Relaxed structures: Fm-3m Al(111) on Pnna BiTaO4(010)

4 cells of Al(111) on 1 of BiTaO4(010), with [1-21] along [001]; the film is strained by +1.9% and +0.1% in the plane and −0.6% along its normal. The learned potential PET-MAD placed the film on the substrate, for up to three pairs of terminations. DFT then relaxed up to 6 Å on each side of the interface, with the rest of the substrate held and the rest of the film rigid, and the same atoms of each slab alone.

The interface (24 Al, 8 Bi, 32 O and 8 Ta atoms), relaxed in r2SCAN+rVV10:
72
Lattice="4.963 0 0 0 5.6338 0 0 0 50.4" pbc="T T F"
Bi 3.577 4.12 7.047
O 4.352 2.3 7.631
O 0.301 4.998 7.772
O 2.445 0.697 8.879
O 2.577 3.676 8.855
Ta 3.711 1.939 9.431
Ta 1.134 4.866 9.515
O 0.056 3.455 10.146
O 4.94 0.692 10.194
O 2.872 2.343 11.198
O 2.021 5.131 11.299
Bi 1.36 1.409 12.395
Bi 3.603 4.225 12.395
O 2.92 0.492 13.539
O 2.043 3.309 13.539
O 0.035 2.023 14.689
O 4.928 4.84 14.689
Ta 3.722 0.765 15.334
Ta 1.241 3.582 15.334
O 2.446 2.023 15.979
O 2.517 4.84 15.979
O 4.525 0.492 17.13
O 0.438 3.309 17.13
Bi 1.121 1.409 18.273
Bi 3.842 4.225 18.273
O 4.525 2.325 19.417
O 0.438 5.142 19.417
O 2.446 0.793 20.567
O 2.517 3.61 20.567
Ta 3.722 2.052 21.212
Ta 1.241 4.869 21.212
O 0.035 0.793 21.857
O 4.928 3.61 21.857
O 2.92 2.325 23.008
O 2.043 5.142 23.008
Bi 1.36 1.409 24.151
Bi 3.603 4.225 24.151
O 2.931 0.494 25.256
O 2.08 3.305 25.353
O 4.923 2.137 26.391
O 4.953 4.857 26.416
Ta 3.855 0.704 27.017
Ta 1.241 3.505 27.174
O 2.385 1.944 27.699
O 2.442 4.916 27.705
O 4.581 0.655 28.789
O 0.473 3.46 28.97
Bi 1.657 0.637 29.455
Al 0.143 3.453 30.685
Al 4.875 0.621 31.977
Al 2.526 2.111 31.95
Al 2.518 4.777 31.957
Al 1.662 0.622 34.207
Al 4.142 2.057 34.222
Al 1.637 3.438 34.186
Al 4.142 4.817 34.223
Al 3.302 0.621 36.513
Al 0.82 2.03 36.513
Al 3.302 3.438 36.513
Al 0.82 4.847 36.513
Al 4.956 0.621 38.796
Al 2.474 2.03 38.796
Al 4.956 3.438 38.796
Al 2.474 4.847 38.796
Al 1.641 0.617 41.074
Al 4.123 2.025 41.074
Al 1.641 3.434 41.074
Al 4.123 4.842 41.074
Al 3.29 0.611 43.379
Al 0.809 2.02 43.379
Al 3.29 3.428 43.379
Al 0.809 4.837 43.379

The slab of Pnna BiTaO4(010) alone (8 Bi, 32 O and 8 Ta atoms), relaxed in r2SCAN+rVV10:
48
Lattice="4.963 0 0 0 5.6338 0 0 0 35.84" pbc="T T F"
Bi 3.577 4.12 6.701
O 4.352 2.3 7.285
O 0.301 4.998 7.426
O 2.445 0.697 8.533
O 2.577 3.676 8.509
Ta 3.711 1.939 9.085
Ta 1.134 4.866 9.169
O 4.94 0.692 9.848
O 0.056 3.455 9.8
O 2.872 2.343 10.853
O 2.021 5.131 10.953
Bi 1.36 1.409 12.05
Bi 3.603 4.225 12.05
O 2.92 0.492 13.193
O 2.043 3.309 13.193
O 0.035 2.023 14.344
O 4.928 4.84 14.344
Ta 3.722 0.765 14.989
Ta 1.241 3.582 14.989
O 2.446 2.023 15.633
O 2.517 4.84 15.633
O 4.525 0.492 16.784
O 0.438 3.309 16.784
Bi 1.121 1.409 17.927
Bi 3.842 4.225 17.927
O 4.525 2.325 19.071
O 0.438 5.142 19.071
O 2.446 0.793 20.221
O 2.517 3.61 20.221
Ta 3.722 2.052 20.866
Ta 1.241 4.869 20.866
O 0.035 0.793 21.511
O 4.928 3.61 21.511
O 2.92 2.325 22.662
O 2.043 5.142 22.662
Bi 1.36 1.409 23.805
Bi 3.603 4.225 23.805
O 2.937 0.491 24.916
O 2.089 3.317 25.028
O 0.105 1.966 26.081
O 4.784 4.684 26.091
Ta 3.848 0.687 26.684
Ta 1.242 3.605 26.837
O 2.552 2.04 27.332
O 2.256 5.105 27.443
O 4.597 0.475 28.45
O 0.647 3.104 28.569
Bi 1.484 1.185 29.01

The strained slab of Fm-3m Al(111) alone (24 Al atoms), relaxed in r2SCAN+rVV10:
24
Lattice="4.963 0 0 0 5.6338 0 0 0 25.6" pbc="T T F"
Al 0.21 0.687 7.075
Al 2.691 2.095 7.075
Al 0.21 3.504 7.075
Al 2.691 4.912 7.075
Al 1.863 0.684 9.38
Al 4.344 2.092 9.38
Al 1.863 3.501 9.38
Al 4.344 4.909 9.38
Al 3.504 0.685 11.659
Al 1.023 2.093 11.659
Al 3.504 3.502 11.659
Al 1.023 4.91 11.659
Al 0.196 0.685 13.941
Al 2.677 2.093 13.941
Al 0.196 3.502 13.941
Al 2.677 4.91 13.941
Al 1.844 0.68 16.22
Al 4.325 2.089 16.22
Al 1.844 3.497 16.22
Al 4.325 4.906 16.22
Al 3.493 0.674 18.525
Al 1.012 2.083 18.525
Al 3.493 3.491 18.525
Al 1.012 4.9 18.525
